Relaxed surfaces of STe5 (C2)

Miller indices refer to the conventional cell with roughly a = 7.8 Å, b = 4.5 Å, c = 11.0 Å, beta = 90.5°. A slab's termination, or an adsorbate's site, needn't be the most stable one. Unless it was free, the lattice is the bulk crystal's, which may come from another functional.

A (110) slab (4 S and 20 Te atoms), relaxed in r2SCAN with the first 12 atoms held:
24
Lattice="4.5608 0 0 -0.1464 11.27 0 0 0 28.4118" pbc="T T F"
Te 2.665 5.611 11.163
S 2.43 11.244 11.432
Te 0.919 3.624 12.173
Te 0.833 9.531 12.188
Te 2.642 1.668 13.217
Te 2.574 7.575 13.201
Te 0.235 5.58 15.195
S -0.001 11.213 15.465
Te 3.049 3.592 16.205
Te 2.963 9.499 16.22
Te 0.211 1.636 17.249
Te 0.144 7.544 17.234
Te 0.314 5.653 7.168
S 0.223 0.03 7.347
Te 3.116 9.556 8.121
Te 3.184 3.655 8.182
Te 0.371 1.683 9.139
Te 0.301 7.616 9.14
Te 2.495 5.523 19.157
S 2.259 11.158 19.557
Te 0.745 3.577 20.255
Te 0.679 9.418 20.35
Te 2.378 7.426 21.222
Te 2.435 1.61 21.264

A (100) slab (4 S and 20 Te atoms), relaxed in r2SCAN:
24
Lattice="4.7085 0 0 0 11.271 0 0 0 27.9701" pbc="T T F"
Te 0.533 1.741 7.145
Te 0.544 7.619 7.18
S 3.851 0.006 8.075
Te 3.526 5.643 8.104
Te 0.602 3.687 9.131
Te 0.63 9.582 9.11
Te 3 1.756 11.028
Te 2.978 7.66 11.04
S 1.516 0.057 12.007
Te 1.196 5.697 12.029
Te 2.976 3.725 13.022
Te 2.992 9.639 13.024
Te 0.637 1.81 14.946
Te 0.622 7.723 14.948
Te 3.55 5.752 15.941
S 3.87 0.12 15.963
Te 0.624 3.789 16.93
Te 0.646 9.692 16.942
Te 2.956 7.761 18.839
Te 2.985 1.866 18.86
S 1.497 0.171 19.895
Te 1.172 5.805 19.866
Te 2.898 3.829 20.79
Te 2.887 9.708 20.825

A (11-1) slab (8 S and 40 Te atoms), relaxed in r2SCAN with the first 20 atoms held:
48
Lattice="9.1216 0 0 1.984 11.94 0 0 0 29.4851" pbc="T T F"
S 2.576 1.088 11.472
S 7.137 1.088 11.472
Te 2.642 3.285 12.58
Te 7.203 3.285 12.58
Te 2.963 11.67 12.762
Te 7.524 11.67 12.762
Te 4.796 7.635 13.12
Te 9.356 7.635 13.12
Te 4.705 10.172 14.376
Te 9.265 10.172 14.376
Te 3.049 6.105 14.743
Te 7.61 6.105 14.743
S 4.706 2.42 15.278
S 9.267 2.42 15.278
Te 4.772 4.617 16.386
Te 9.333 4.617 16.386
Te 3.11 1.063 16.568
Te 7.67 1.063 16.568
Te 2.365 8.967 16.927
Te 6.926 8.967 16.927
Te 2.508 2.777 7.344
S 2.088 11.611 7.444
S 6.83 11.566 7.618
Te 4.723 1.812 8.649
Te 9.417 1.845 8.609
Te 5.248 10.193 8.883
Te 9.838 10.267 8.896
Te 2.548 6.26 9.292
Te 7.128 6.283 9.343
Te 2.473 8.777 10.511
Te 6.982 8.794 10.546
Te 0.864 4.758 10.954
Te 5.427 4.763 10.962
Te 6.859 11.513 18.12
Te 2.275 11.484 18.167
Te 5.12 7.506 18.564
Te 9.709 7.478 18.577
S 2.336 3.814 19.209
S 6.813 3.855 19.217
Te 2.298 6.004 20.236
Te 6.809 6.054 20.27
Te 0.712 2.427 20.478
Te 5.227 2.49 20.506
Te 8.82 10.406 20.834
Te 4.361 10.262 20.869
Te 6.97 0.967 22.012
Te 2.217 0.847 22.139
Te 6.61 9.434 22.182

A (201) slab (8 S and 40 Te atoms), relaxed in r2SCAN with the first 18 atoms held:
48
Lattice="9.417 0 0 -2.3542 11.9845 0 0 0 28.9528" pbc="T T F"
Te 2.974 0.053 12.297
Te 7.682 0.053 12.297
Te -1.178 7.986 12.64
Te 3.53 7.986 12.64
Te 0.619 3.933 12.983
Te 5.328 3.933 12.983
Te 0.602 6.453 14.222
Te 5.31 6.453 14.222
S 3.845 2.658 14.476
S 8.554 2.658 14.476
Te -1.753 10.847 14.731
Te 2.956 10.847 14.731
Te 0.619 1.382 15.97
Te 5.328 1.382 15.97
Te 1.176 9.314 16.313
Te 5.884 9.314 16.313
Te 2.974 5.262 16.656
Te 7.682 5.262 16.656
Te 2.616 8.137 7.188
S 4.947 11.308 7.326
Te 7.468 8.219 7.449
Te 2.869 10.654 8.345
Te 7.013 10.704 8.504
Te 1.154 6.622 8.956
Te 5.801 6.588 8.951
Te 2.884 2.626 9.293
Te 7.533 2.629 9.277
Te 2.946 5.112 10.547
Te 7.604 5.108 10.559
S 1.489 1.313 10.752
S 6.175 1.289 10.752
Te 0.61 9.548 11.081
Te 5.35 9.507 11.115
Te 2.997 7.794 17.835
Te 7.672 7.75 17.875
S 1.474 4.034 18.216
S 6.189 3.996 18.184
Te 2.949 0.243 18.428
Te 7.604 0.172 18.377
Te 7.572 2.657 19.632
Te 2.842 2.723 19.707
Te -1.192 10.692 20
Te 3.445 10.703 20.002
Te 4.662 6.59 20.452
Te 0.52 6.664 20.617
Te 5.122 9.077 21.499
S 2.596 6.002 21.634
Te 0.268 9.181 21.774
